Relaxed structures from a DFT study of Cu on Zn's site in ZnO (P63mc)

They can include metastable forms and reference structures, such as a clean host or a free molecule. Learned potentials proposed many of the starting structures, and made any amorphous part.

A periodic cell (CuO150Zn149, net moment 1 μB), relaxed in DD-r2SCAN (23.1% exact exchange):
300
Lattice="16.1289 0 0 -8.0644 13.968 0 0 0 15.5288" pbc="T T T"
Cu -6.452 13.036 0.032
O -6.452 13.036 1.918
O -0.004 1.863 1.968
O 3.228 1.863 1.968
O 6.453 1.864 1.967
O 9.677 1.863 1.967
O 12.9 1.864 1.967
O -1.614 4.656 1.968
O 1.612 4.656 1.967
O 4.839 4.656 1.968
O 8.064 4.656 1.967
O 11.289 4.656 1.967
O -3.227 7.449 1.968
O -0.001 7.45 1.967
O 3.225 7.45 1.967
O 6.451 7.449 1.968
O 9.677 7.447 1.967
O -4.84 10.24 1.968
O -1.614 10.243 1.967
O 1.612 10.243 1.967
O 4.838 10.243 1.967
O 8.065 10.24 1.968
O -3.224 13.039 1.968
O 0 13.038 1.968
O 3.224 13.038 1.968
O 6.448 13.039 1.968
Zn 1.612 0.938 2.57
Zn 4.841 0.933 2.584
Zn 8.065 0.932 2.584
Zn 11.289 0.932 2.584
Zn 14.512 0.933 2.584
Zn -0.001 3.726 2.583
Zn 3.226 3.726 2.583
Zn 6.452 3.726 2.584
Zn 9.677 3.725 2.584
Zn 12.902 3.726 2.584
Zn -1.613 6.519 2.584
Zn 1.612 6.519 2.583
Zn 4.838 6.519 2.584
Zn 8.064 6.518 2.584
Zn 11.29 6.518 2.584
Zn -3.225 9.311 2.583
Zn -0.001 9.312 2.583
Zn 3.225 9.312 2.583
Zn 6.45 9.311 2.583
Zn 9.677 9.309 2.584
Zn -4.834 12.102 2.57
Zn -1.612 12.105 2.583
Zn 1.612 12.105 2.584
Zn 4.836 12.105 2.583
Zn 8.058 12.102 2.57
O 1.612 0.926 4.54
O -4.844 12.109 4.54
O 8.069 12.108 4.54
O 4.838 0.931 4.555
O 8.064 0.931 4.556
O 11.29 0.931 4.556
O 14.516 0.931 4.555
O 0 3.724 4.555
O 3.224 3.724 4.555
O 6.451 3.725 4.556
O 9.677 3.725 4.556
O 12.903 3.725 4.556
O -1.614 6.518 4.556
O 1.612 6.518 4.555
O 4.838 6.518 4.556
O 8.064 6.519 4.556
O 11.289 6.519 4.556
O -3.227 9.313 4.555
O -0.001 9.312 4.555
O 3.225 9.312 4.555
O 6.451 9.313 4.555
O 9.677 9.313 4.555
O -1.615 12.106 4.555
O 1.612 12.106 4.556
O 4.839 12.106 4.555
Zn 0.002 1.86 5.168
Zn 3.223 1.86 5.168
Zn 6.45 1.862 5.172
Zn 9.677 1.862 5.172
Zn 12.903 1.862 5.172
Zn -1.613 4.656 5.172
Zn 1.612 4.656 5.172
Zn 4.837 4.656 5.172
Zn 8.064 4.656 5.172
Zn 11.29 4.656 5.172
Zn 0 7.45 5.172
Zn 3.225 7.45 5.172
Zn -3.227 7.45 5.172
Zn 6.451 7.45 5.172
Zn 9.677 7.45 5.172
Zn -4.84 10.246 5.168
Zn -1.613 10.243 5.172
Zn 1.612 10.243 5.172
Zn 4.838 10.243 5.172
Zn 8.064 10.246 5.168
Zn -6.452 13.037 5.174
Zn -3.229 13.036 5.168
Zn -0.001 13.037 5.172
Zn 3.226 13.037 5.172
Zn 6.454 13.036 5.168
O 0.002 1.861 7.14
O 3.223 1.861 7.14
O 6.45 1.862 7.144
O 9.677 1.862 7.143
O 12.904 1.862 7.144
O -1.613 4.656 7.143
O 1.612 4.656 7.143
O 4.837 4.656 7.143
O 8.064 4.656 7.143
O 11.29 4.656 7.143
O -0.001 7.45 7.143
O 3.225 7.45 7.143
O -3.227 7.451 7.143
O 6.451 7.45 7.143
O 9.677 7.451 7.144
O -4.84 10.246 7.14
O -1.614 10.244 7.143
O 1.612 10.243 7.143
O 4.838 10.244 7.143
O 8.064 10.246 7.14
O -6.452 13.037 7.141
O -3.229 13.036 7.14
O -0.001 13.037 7.143
O 3.226 13.037 7.143
O 6.454 13.036 7.14
Zn 1.612 0.93 7.764
Zn 4.836 0.93 7.759
Zn 8.063 0.931 7.76
Zn 11.29 0.931 7.76
Zn 14.517 0.93 7.759
Zn 0 3.723 7.759
Zn 3.225 3.723 7.759
Zn 6.451 3.725 7.76
Zn 9.677 3.725 7.76
Zn 12.903 3.725 7.76
Zn -1.614 6.519 7.759
Zn 1.612 6.518 7.76
Zn 4.838 6.518 7.759
Zn 8.064 6.519 7.76
Zn 11.289 6.519 7.76
Zn -3.228 9.313 7.759
Zn -0.001 9.312 7.76
Zn 3.225 9.312 7.76
Zn 6.452 9.313 7.759
Zn 9.677 9.314 7.759
Zn -4.84 12.106 7.764
Zn -1.615 12.106 7.759
Zn 1.612 12.106 7.759
Zn 4.84 12.106 7.759
Zn 8.065 12.106 7.764
O 1.612 0.929 9.734
O 4.837 0.931 9.73
O 8.064 0.931 9.731
O 11.29 0.931 9.731
O 14.517 0.931 9.73
O 0 3.723 9.73
O 3.225 3.723 9.73
O 6.451 3.725 9.731
O 9.677 3.725 9.731
O 12.903 3.725 9.731
O -1.614 6.519 9.731
O 1.612 6.518 9.731
O 4.838 6.519 9.731
O 8.064 6.519 9.731
O 11.289 6.519 9.731
O -3.228 9.313 9.73
O -0.001 9.312 9.731
O 3.226 9.312 9.731
O 6.452 9.313 9.731
O 9.677 9.314 9.73
O -4.842 12.107 9.734
O -1.615 12.106 9.73
O 1.612 12.106 9.731
O 4.84 12.106 9.731
O 8.066 12.107 9.734
Zn 6.45 1.862 10.347
Zn 9.677 1.862 10.348
Zn 12.903 1.862 10.347
Zn -1.613 4.656 10.347
Zn 1.612 4.655 10.348
Zn 4.837 4.656 10.347
Zn 8.064 4.656 10.348
Zn 11.29 4.656 10.348
Zn -0.001 7.45 10.348
Zn 3.225 7.45 10.348
Zn -3.226 7.45 10.347
Zn 6.451 7.45 10.347
Zn 9.677 7.451 10.347
Zn -1.614 10.244 10.348
Zn 1.612 10.243 10.348
Zn 4.839 10.244 10.348
Zn -0.001 13.037 10.347
Zn 3.226 13.037 10.347
Zn 0 1.862 10.351
Zn 3.225 1.862 10.351
Zn -4.84 10.244 10.351
Zn 8.064 10.244 10.351
Zn -6.452 13.037 10.361
Zn -3.227 13.037 10.351
Zn 6.452 13.037 10.351
O 0 1.862 12.322
O 3.224 1.862 12.322
O 6.451 1.863 12.318
O 9.677 1.863 12.319
O 12.902 1.863 12.318
O -1.614 4.656 12.318
O 1.612 4.656 12.319
O 4.838 4.656 12.318
O 8.064 4.656 12.319
O 11.29 4.656 12.319
O -3.226 7.45 12.318
O -0.001 7.45 12.319
O 3.225 7.45 12.319
O 6.451 7.45 12.318
O 9.677 7.45 12.318
O -4.839 10.244 12.322
O -1.614 10.243 12.319
O 1.612 10.243 12.319
O 4.838 10.243 12.319
O 8.064 10.244 12.322
O -6.452 13.037 12.334
O -3.227 13.037 12.322
O -0.001 13.037 12.318
O 3.225 13.037 12.318
O 6.452 13.036 12.322
Zn 1.612 0.934 12.949
Zn 4.838 0.932 12.937
Zn 8.064 0.931 12.935
Zn 11.29 0.931 12.935
Zn 14.515 0.932 12.937
Zn -0.001 3.725 12.937
Zn 3.225 3.725 12.937
Zn 6.451 3.725 12.935
Zn 9.677 3.725 12.935
Zn 12.903 3.725 12.935
Zn -1.614 6.518 12.935
Zn 1.612 6.518 12.936
Zn 4.838 6.518 12.935
Zn 8.064 6.519 12.935
Zn 11.29 6.519 12.935
Zn -3.226 9.312 12.937
Zn -0.001 9.312 12.936
Zn 3.225 9.312 12.936
Zn 6.451 9.312 12.937
Zn 9.677 9.312 12.937
Zn -4.837 12.104 12.949
Zn -1.613 12.106 12.937
Zn 1.612 12.106 12.935
Zn 4.837 12.106 12.937
Zn 8.061 12.104 12.95
O 4.842 0.934 14.908
O 8.065 0.932 14.907
O 11.288 0.932 14.907
O 14.512 0.934 14.908
O 1.612 0.952 14.918
O -0.003 3.73 14.908
O 3.228 3.73 14.908
O 6.452 3.726 14.907
O 9.677 3.725 14.907
O 12.901 3.726 14.907
O -1.613 6.519 14.907
O 1.612 6.519 14.907
O 4.838 6.519 14.907
O 8.064 6.517 14.907
O 11.29 6.517 14.907
O -3.223 9.307 14.908
O 0 9.312 14.907
O 3.225 9.312 14.907
O 6.448 9.307 14.908
O 9.677 9.308 14.908
O -4.821 12.095 14.919
O -1.608 12.106 14.908
O 1.612 12.105 14.907
O 4.832 12.105 14.908
O 8.045 12.095 14.919
Zn -0.005 1.866 15.523
Zn 3.23 1.866 15.523
Zn 6.454 1.864 15.524
Zn 9.677 1.863 15.524
Zn 12.9 1.864 15.524
Zn -1.616 4.658 15.525
Zn 1.612 4.656 15.523
Zn 4.84 4.658 15.525
Zn 8.064 4.656 15.524
Zn 11.289 4.656 15.524
Zn -3.226 7.447 15.525
Zn -0.001 7.45 15.523
Zn 3.225 7.45 15.523
Zn 6.451 7.447 15.525
Zn 9.677 7.447 15.524
Zn -4.838 10.238 15.523
Zn -1.614 10.243 15.523
Zn 1.612 10.243 15.523
Zn 4.838 10.243 15.523
Zn 8.063 10.238 15.523
Zn -3.221 13.039 15.523
Zn 0.002 13.038 15.525
Zn 3.223 13.038 15.525
Zn 6.445 13.039 15.523

A periodic cell (CuO150Zn149, charge +1, net moment 2 μB), relaxed in r2SCAN:
300
Lattice="16.1778 0 0 -8.0889 14.0103 0 0 0 15.6339" pbc="T T T"
Zn -0.004 1.861 0.002
Zn 3.238 1.861 0.002
Zn 1.617 4.674 0.001
Zn 0.001 7.473 -0.002
Zn 3.233 7.473 -0.002
Zn -4.862 10.275 0.002
Zn -1.615 10.272 0.001
Zn 1.617 10.272 -0.002
Zn 4.849 10.272 0.001
Zn 8.096 10.275 0.001
Cu -6.472 13.076 0.048
Zn -3.241 13.082 0.002
Zn 6.475 13.082 0.002
O 0.007 1.859 1.972
O 3.226 1.859 1.972
O 6.465 1.865 1.973
O 9.706 1.866 1.972
O 12.946 1.865 1.973
O -1.616 4.667 1.971
O 1.617 4.666 1.975
O 4.849 4.667 1.971
O 8.087 4.671 1.972
O 11.325 4.671 1.972
O -3.238 7.476 1.971
O -0.001 7.472 1.974
O 3.235 7.472 1.974
O 6.471 7.476 1.971
O 9.706 7.478 1.973
O -4.858 10.286 1.972
O -1.622 10.276 1.975
O 1.617 10.274 1.974
O 4.856 10.276 1.975
O 8.092 10.286 1.972
O -6.472 13.077 1.998
O -3.249 13.074 1.972
O -0.005 13.075 1.971
O 3.239 13.075 1.971
O 6.483 13.074 1.972
Zn 1.617 0.946 2.635
Zn 4.854 0.935 2.61
Zn 8.088 0.934 2.603
Zn 11.323 0.934 2.603
Zn 14.557 0.935 2.611
Zn -0.001 3.736 2.607
Zn 3.235 3.736 2.607
Zn 6.471 3.736 2.603
Zn 9.706 3.736 2.601
Zn 12.941 3.736 2.603
Zn -1.62 6.537 2.602
Zn 1.617 6.538 2.605
Zn 4.853 6.537 2.602
Zn 8.088 6.537 2.603
Zn 11.323 6.538 2.603
Zn -3.237 9.34 2.607
Zn -0.001 9.34 2.605
Zn 3.235 9.34 2.605
Zn 6.47 9.34 2.606
Zn 9.706 9.338 2.61
Zn -4.844 12.136 2.635
Zn -1.619 12.142 2.607
Zn 1.617 12.143 2.602
Zn 4.852 12.143 2.607
Zn 8.078 12.136 2.634
O 1.617 0.933 4.598
O 4.85 0.933 4.583
O 8.087 0.933 4.579
O 11.325 0.933 4.579
O 14.561 0.933 4.583
O 0 3.733 4.581
O 3.234 3.733 4.581
O 6.469 3.735 4.579
O 9.706 3.736 4.578
O 12.943 3.735 4.579
O -1.619 6.538 4.578
O 1.617 6.536 4.581
O 4.853 6.538 4.578
O 8.088 6.54 4.579
O 11.324 6.54 4.579
O -3.239 9.342 4.581
O -0.002 9.341 4.581
O 3.236 9.341 4.581
O 6.473 9.342 4.581
O 9.706 9.343 4.583
O -4.855 12.143 4.597
O -1.622 12.143 4.581
O 1.617 12.143 4.578
O 4.856 12.143 4.581
O 8.089 12.143 4.597
Zn -0.006 1.871 5.223
Zn 3.239 1.871 5.223
Zn 6.472 1.869 5.211
Zn 9.706 1.868 5.207
Zn 12.94 1.869 5.212
Zn -1.619 4.671 5.21
Zn 1.617 4.67 5.212
Zn 4.853 4.671 5.21
Zn 8.088 4.67 5.207
Zn 11.324 4.67 5.207
Zn -3.236 7.471 5.21
Zn -0.001 7.472 5.209
Zn 3.235 7.472 5.209
Zn 6.47 7.471 5.21
Zn 9.706 7.47 5.211
Zn -4.854 10.269 5.223
Zn -1.619 10.274 5.212
Zn 1.617 10.275 5.209
Zn 4.853 10.274 5.212
Zn 8.088 10.269 5.223
Zn -6.472 13.076 5.232
Zn -3.232 13.079 5.223
Zn 0 13.076 5.21
Zn 3.234 13.076 5.21
Zn 6.465 13.079 5.223
O -0.002 1.868 7.197
O 3.236 1.868 7.197
O 6.47 1.867 7.189
O 9.706 1.867 7.185
O 12.942 1.867 7.189
O -1.618 4.67 7.188
O 1.617 4.669 7.19
O 4.852 4.67 7.188
O 8.088 4.67 7.185
O 11.324 4.67 7.185
O -3.236 7.473 7.188
O -0.001 7.472 7.187
O 3.235 7.472 7.187
O 6.47 7.473 7.188
O 9.706 7.473 7.189
O -4.855 10.273 7.197
O -1.62 10.275 7.19
O 1.617 10.275 7.187
O 4.854 10.275 7.19
O 8.088 10.273 7.197
O -6.472 13.076 7.205
O -3.235 13.077 7.197
O -0.001 13.076 7.188
O 3.235 13.076 7.188
O 6.469 13.077 7.197
Zn 1.617 0.938 7.822
Zn 4.855 0.935 7.823
Zn 8.089 0.934 7.814
Zn 11.322 0.934 7.814
Zn 14.556 0.935 7.824
Zn -0.002 3.739 7.82
Zn 3.235 3.739 7.82
Zn 6.471 3.737 7.814
Zn 9.706 3.736 7.811
Zn 12.941 3.737 7.814
Zn -1.619 6.538 7.815
Zn 1.617 6.539 7.813
Zn 4.852 6.538 7.815
Zn 8.087 6.537 7.814
Zn 11.324 6.537 7.814
Zn -3.234 9.338 7.82
Zn 0 9.34 7.813
Zn 3.234 9.34 7.813
Zn 6.468 9.338 7.82
Zn 9.706 9.337 7.823
Zn -4.85 12.14 7.822
Zn -1.615 12.141 7.82
Zn 1.617 12.142 7.815
Zn 4.849 12.141 7.82
Zn 8.084 12.14 7.822
O 1.617 0.938 9.802
O 4.852 0.934 9.804
O 8.088 0.933 9.794
O 11.323 0.933 9.794
O 14.559 0.934 9.804
O -0.001 3.736 9.8
O 3.235 3.736 9.8
O 6.47 3.736 9.794
O 9.706 3.736 9.791
O 12.942 3.736 9.794
O -1.619 6.538 9.795
O 1.617 6.538 9.794
O 4.853 6.538 9.795
O 8.087 6.538 9.794
O 11.324 6.538 9.794
O -3.236 9.34 9.8
O -0.001 9.34 9.793
O 3.235 9.34 9.793
O 6.47 9.34 9.8
O 9.706 9.34 9.804
O -4.851 12.14 9.802
O -1.618 12.142 9.8
O 1.617 12.142 9.795
O 4.852 12.142 9.8
O 8.084 12.14 9.802
Zn -0.003 1.871 10.423
Zn 3.237 1.871 10.423
Zn 6.474 1.87 10.419
Zn 9.706 1.869 10.417
Zn 12.938 1.87 10.419
Zn -1.621 4.671 10.42
Zn 1.617 4.673 10.42
Zn 4.854 4.671 10.42
Zn 8.089 4.669 10.417
Zn 11.323 4.669 10.417
Zn -3.236 7.47 10.42
Zn -0.001 7.472 10.418
Zn 3.234 7.472 10.418
Zn 6.47 7.47 10.42
Zn 9.706 7.468 10.419
Zn -4.853 10.271 10.422
Zn -1.616 10.272 10.42
Zn 1.617 10.274 10.418
Zn 4.85 10.273 10.42
Zn 8.086 10.271 10.423
Zn -6.472 13.076 10.4
Zn -3.233 13.076 10.423
Zn 0.001 13.077 10.42
Zn 3.233 13.077 10.42
Zn 6.467 13.076 10.423
O 0.003 1.864 12.41
O 3.231 1.864 12.41
O 6.47 1.868 12.401
O 9.706 1.868 12.398
O 12.941 1.868 12.401
O -1.617 4.669 12.403
O 1.617 4.669 12.403
O 4.851 4.669 12.403
O 8.088 4.67 12.398
O 11.323 4.67 12.398
O -3.237 7.474 12.403
O -0.001 7.472 12.399
O 3.235 7.472 12.399
O 6.471 7.474 12.403
O 9.706 7.472 12.401
O -4.856 10.279 12.41
O -1.619 10.274 12.403
O 1.617 10.274 12.399
O 4.853 10.274 12.403
O 8.089 10.279 12.41
O -6.472 13.076 12.386
O -3.242 13.074 12.41
O -0.003 13.076 12.403
O 3.236 13.076 12.403
O 6.476 13.075 12.41
Zn 1.617 0.925 13.006
Zn 4.858 0.937 13.021
Zn 8.09 0.935 13.023
Zn 11.321 0.935 13.023
Zn 14.553 0.937 13.021
Zn -0.001 3.738 13.021
Zn 3.235 3.738 13.021
Zn 6.473 3.737 13.023
Zn 9.706 3.736 13.024
Zn 12.939 3.737 13.023
Zn -1.618 6.538 13.023
Zn 1.617 6.54 13.022
Zn 4.852 6.538 13.023
Zn 8.088 6.535 13.023
Zn 11.324 6.535 13.023
Zn -3.234 9.339 13.021
Zn 0.001 9.339 13.022
Zn 3.233 9.339 13.022
Zn 6.468 9.339 13.021
Zn 9.706 9.333 13.021
Zn -4.862 12.147 13.005
Zn -1.617 12.141 13.021
Zn 1.617 12.141 13.023
Zn 4.851 12.141 13.021
Zn 8.096 12.147 13.005
O 1.617 0.866 15.005
O 4.844 0.929 15.006
O 8.085 0.93 15.003
O 11.327 0.93 15.003
O 14.567 0.929 15.006
O 0.009 3.714 15.007
O 3.225 3.715 15.007
O 6.466 3.735 15.003
O 9.706 3.736 15.003
O 12.946 3.735 15.003
O -1.619 6.538 15.004
O 1.617 6.535 15.003
O 4.852 6.538 15.004
O 8.087 6.542 15.003
O 11.325 6.542 15.003
O -0.004 9.342 15.003
O 3.238 9.342 15.003
O 9.706 9.349 15.006
O -3.25 9.359 15.007
O 6.484 9.359 15.007
O -1.642 12.144 15.007
O 1.617 12.142 15.004
O 4.876 12.145 15.007
O -4.914 12.176 15.005
O 8.147 12.176 15.005
Zn 6.472 1.869 15.631
Zn 9.706 1.867 15.629
Zn 12.939 1.869 15.631
Zn -1.615 4.668 15.629
Zn 4.849 4.668 15.629
Zn 8.087 4.67 15.629
Zn 11.324 4.67 15.629
Zn -3.236 7.476 15.629
Zn 6.47 7.476 15.629
Zn 9.706 7.469 15.631
Zn -0.004 13.074 15.629
Zn 3.238 13.074 15.629

A periodic cell (CuO150Zn149, net moment 1 μB), relaxed in r2SCAN:
300
Lattice="16.1778 0 0 -8.0889 14.0103 0 0 0 15.6339" pbc="T T T"
Zn 6.474 1.87 -0.001
Zn 9.706 1.869 -0.001
Zn 12.938 1.87 -0.001
Zn -1.621 4.672 -0.001
Zn 4.855 4.672 -0.001
Zn 8.089 4.67 -0.001
Zn 11.323 4.67 -0.001
Zn -3.236 7.469 -0.001
Zn 6.47 7.469 -0.001
Zn 9.706 7.468 -0.001
Cu -6.472 13.077 0.033
Zn 0.002 13.078 -0.001
Zn 3.232 13.078 -0.001
O -6.471 13.076 1.929
O -0.005 1.87 1.978
O 3.239 1.87 1.978
O 6.473 1.87 1.978
O 9.706 1.869 1.977
O 12.939 1.87 1.978
O -1.62 4.671 1.978
O 1.617 4.67 1.977
O 4.854 4.671 1.978
O 8.089 4.67 1.977
O 11.323 4.67 1.977
O -3.236 7.471 1.978
O -0.001 7.472 1.977
O 3.235 7.472 1.977
O 6.471 7.471 1.978
O 9.706 7.469 1.977
O -4.855 10.27 1.978
O -1.619 10.274 1.977
O 1.617 10.275 1.977
O 4.853 10.275 1.977
O 8.089 10.27 1.978
O -3.233 13.079 1.978
O 0.001 13.077 1.978
O 3.234 13.077 1.978
O 6.467 13.079 1.978
Zn 1.617 0.944 2.587
Zn 4.857 0.936 2.604
Zn 8.089 0.935 2.605
Zn 11.323 0.935 2.605
Zn 14.556 0.936 2.604
Zn -0.001 3.739 2.604
Zn 3.236 3.739 2.604
Zn 6.471 3.737 2.605
Zn 9.706 3.736 2.605
Zn 12.941 3.737 2.605
Zn -1.618 6.538 2.605
Zn 1.617 6.538 2.603
Zn 4.852 6.539 2.605
Zn 8.088 6.537 2.605
Zn 11.324 6.537 2.605
Zn -3.234 9.338 2.604
Zn -0.001 9.34 2.603
Zn 3.235 9.34 2.603
Zn 6.469 9.338 2.603
Zn 9.706 9.336 2.604
Zn -4.845 12.137 2.587
Zn -1.616 12.142 2.604
Zn 1.617 12.142 2.605
Zn 4.85 12.142 2.603
Zn 8.08 12.138 2.587
O 1.617 0.928 4.563
O 4.852 0.934 4.583
O 8.088 0.934 4.584
O 11.324 0.934 4.584
O 14.56 0.934 4.583
O 0 3.735 4.582
O 3.234 3.735 4.582
O 6.47 3.736 4.584
O 9.706 3.736 4.584
O 12.942 3.736 4.584
O -1.618 6.538 4.584
O 1.617 6.538 4.582
O 4.853 6.538 4.584
O 8.088 6.539 4.584
O 11.324 6.539 4.584
O -3.237 9.342 4.582
O -0.001 9.34 4.582
O 3.235 9.34 4.582
O 6.471 9.342 4.582
O 9.706 9.341 4.583
O -4.859 12.146 4.563
O -1.62 12.142 4.583
O 1.617 12.142 4.584
O 4.854 12.142 4.582
O 8.094 12.146 4.563
Zn 0.002 1.866 5.205
Zn 3.232 1.866 5.205
Zn 6.47 1.868 5.211
Zn 9.706 1.868 5.211
Zn 12.942 1.868 5.211
Zn -1.618 4.67 5.21
Zn 1.617 4.671 5.21
Zn 4.852 4.67 5.21
Zn 8.088 4.67 5.211
Zn 11.324 4.67 5.211
Zn -3.236 7.473 5.21
Zn 0 7.472 5.21
Zn 3.235 7.472 5.21
Zn 6.471 7.473 5.21
Zn 9.706 7.473 5.211
Zn -4.854 10.278 5.205
Zn -1.618 10.274 5.21
Zn 1.617 10.274 5.21
Zn 4.852 10.274 5.21
Zn 8.089 10.278 5.205
Zn -6.472 13.076 5.211
Zn -3.239 13.075 5.205
Zn -0.001 13.076 5.21
Zn 3.236 13.076 5.21
Zn 6.474 13.075 5.205
O 0.002 1.866 7.183
O 3.232 1.866 7.183
O 6.469 1.867 7.189
O 9.706 1.868 7.189
O 12.943 1.867 7.189
O -1.618 4.67 7.188
O 1.617 4.669 7.188
O 4.852 4.67 7.189
O 8.088 4.67 7.189
O 11.324 4.67 7.189
O -3.236 7.473 7.189
O 0 7.472 7.188
O 3.235 7.472 7.188
O 6.471 7.473 7.188
O 9.706 7.474 7.189
O -4.855 10.278 7.183
O -1.619 10.275 7.188
O 1.617 10.274 7.188
O 4.853 10.275 7.188
O 8.089 10.278 7.183
O -6.472 13.076 7.185
O -3.239 13.075 7.184
O -0.002 13.076 7.189
O 3.236 13.076 7.188
O 6.474 13.075 7.183
Zn 1.617 0.933 7.819
Zn 4.85 0.933 7.814
Zn 8.088 0.934 7.816
Zn 11.324 0.934 7.815
Zn 14.562 0.933 7.814
Zn 0 3.734 7.815
Zn 3.234 3.734 7.815
Zn 6.47 3.736 7.816
Zn 9.706 3.736 7.816
Zn 12.942 3.736 7.816
Zn -1.618 6.538 7.815
Zn 1.617 6.538 7.816
Zn 4.853 6.538 7.815
Zn 8.088 6.539 7.815
Zn 11.324 6.539 7.815
Zn -3.238 9.342 7.815
Zn -0.001 9.341 7.816
Zn 3.235 9.341 7.816
Zn 6.472 9.342 7.815
Zn 9.706 9.343 7.814
Zn -4.855 12.143 7.819
Zn -1.621 12.143 7.815
Zn 1.617 12.142 7.815
Zn 4.855 12.143 7.815
Zn 8.089 12.143 7.819
O 1.617 0.932 9.796
O 4.851 0.933 9.793
O 8.088 0.934 9.794
O 11.324 0.934 9.794
O 14.561 0.933 9.793
O 0 3.734 9.793
O 3.235 3.734 9.793
O 6.47 3.736 9.794
O 9.706 3.736 9.794
O 12.942 3.736 9.794
O -1.618 6.538 9.793
O 1.617 6.538 9.794
O 4.853 6.538 9.793
O 8.088 6.539 9.794
O 11.324 6.539 9.794
O -3.238 9.342 9.793
O -0.001 9.341 9.794
O 3.235 9.341 9.794
O 6.472 9.342 9.793
O 9.706 9.343 9.793
O -4.856 12.144 9.796
O -1.621 12.143 9.793
O 1.617 12.142 9.793
O 4.855 12.143 9.793
O 8.09 12.144 9.796
Zn 0 1.867 10.425
Zn 3.234 1.867 10.426
Zn 6.469 1.868 10.42
Zn 9.706 1.868 10.421
Zn 12.943 1.868 10.42
Zn -1.618 4.67 10.42
Zn 1.617 4.669 10.421
Zn 4.852 4.67 10.42
Zn 8.088 4.67 10.421
Zn 11.324 4.67 10.421
Zn -3.236 7.473 10.42
Zn -0.001 7.472 10.421
Zn 3.235 7.472 10.421
Zn 6.47 7.473 10.42
Zn 9.706 7.474 10.42
Zn -4.855 10.276 10.426
Zn -1.619 10.275 10.421
Zn 1.617 10.274 10.421
Zn 4.854 10.275 10.421
Zn 8.089 10.276 10.425
Zn -6.472 13.076 10.433
Zn -3.238 13.076 10.426
Zn -0.001 13.076 10.42
Zn 3.236 13.076 10.42
Zn 6.472 13.076 10.425
O 0.001 1.866 12.403
O 3.233 1.866 12.403
O 6.47 1.868 12.398
O 9.706 1.868 12.399
O 12.942 1.868 12.398
O -1.618 4.67 12.398
O 1.617 4.67 12.399
O 4.852 4.67 12.398
O 8.088 4.67 12.399
O 11.324 4.67 12.399
O -3.236 7.473 12.398
O -0.001 7.472 12.399
O 3.235 7.472 12.399
O 6.471 7.473 12.398
O 9.706 7.473 12.398
O -4.855 10.277 12.403
O -1.619 10.275 12.399
O 1.617 10.274 12.399
O 4.853 10.275 12.399
O 8.089 10.277 12.403
O -6.472 13.076 12.411
O -3.239 13.075 12.404
O -0.001 13.076 12.398
O 3.235 13.076 12.398
O 6.473 13.076 12.403
Zn 1.617 0.934 13.045
Zn 4.853 0.934 13.028
Zn 8.088 0.934 13.026
Zn 11.324 0.934 13.026
Zn 14.559 0.934 13.028
Zn -0.001 3.736 13.028
Zn 3.235 3.736 13.028
Zn 6.47 3.736 13.026
Zn 9.706 3.736 13.026
Zn 12.942 3.736 13.026
Zn -1.619 6.538 13.026
Zn 1.617 6.538 13.027
Zn 4.853 6.538 13.026
Zn 8.088 6.539 13.026
Zn 11.324 6.539 13.026
Zn -3.236 9.341 13.028
Zn -0.001 9.341 13.027
Zn 3.235 9.341 13.027
Zn 6.47 9.341 13.028
Zn 9.706 9.34 13.028
Zn -4.854 12.143 13.045
Zn -1.619 12.142 13.028
Zn 1.617 12.143 13.026
Zn 4.853 12.142 13.028
Zn 8.088 12.143 13.045
O 4.858 0.937 15.006
O 8.09 0.935 15.005
O 11.322 0.935 15.004
O 14.554 0.937 15.006
O 1.617 0.96 15.019
O -0.004 3.742 15.006
O 3.238 3.742 15.006
O 6.472 3.737 15.005
O 9.706 3.736 15.005
O 12.94 3.737 15.004
O -1.618 6.538 15.004
O 1.617 6.539 15.005
O 4.852 6.538 15.004
O 8.088 6.537 15.004
O 11.324 6.537 15.005
O -3.233 9.334 15.006
O 0 9.34 15.005
O 3.235 9.34 15.005
O 6.467 9.334 15.006
O 9.706 9.334 15.006
O -4.832 12.129 15.019
O -1.612 12.143 15.006
O 1.617 12.142 15.004
O 4.846 12.143 15.006
O 8.066 12.129 15.019
Zn -0.006 1.871 15.631
Zn 3.24 1.871 15.631
Zn 1.617 4.669 15.631
Zn -0.001 7.472 15.631
Zn 3.235 7.472 15.631
Zn -4.854 10.269 15.631
Zn -1.619 10.275 15.631
Zn 1.617 10.274 15.631
Zn 4.853 10.275 15.631
Zn 8.088 10.269 15.631
Zn -3.231 13.079 15.631
Zn 6.466 13.079 15.631
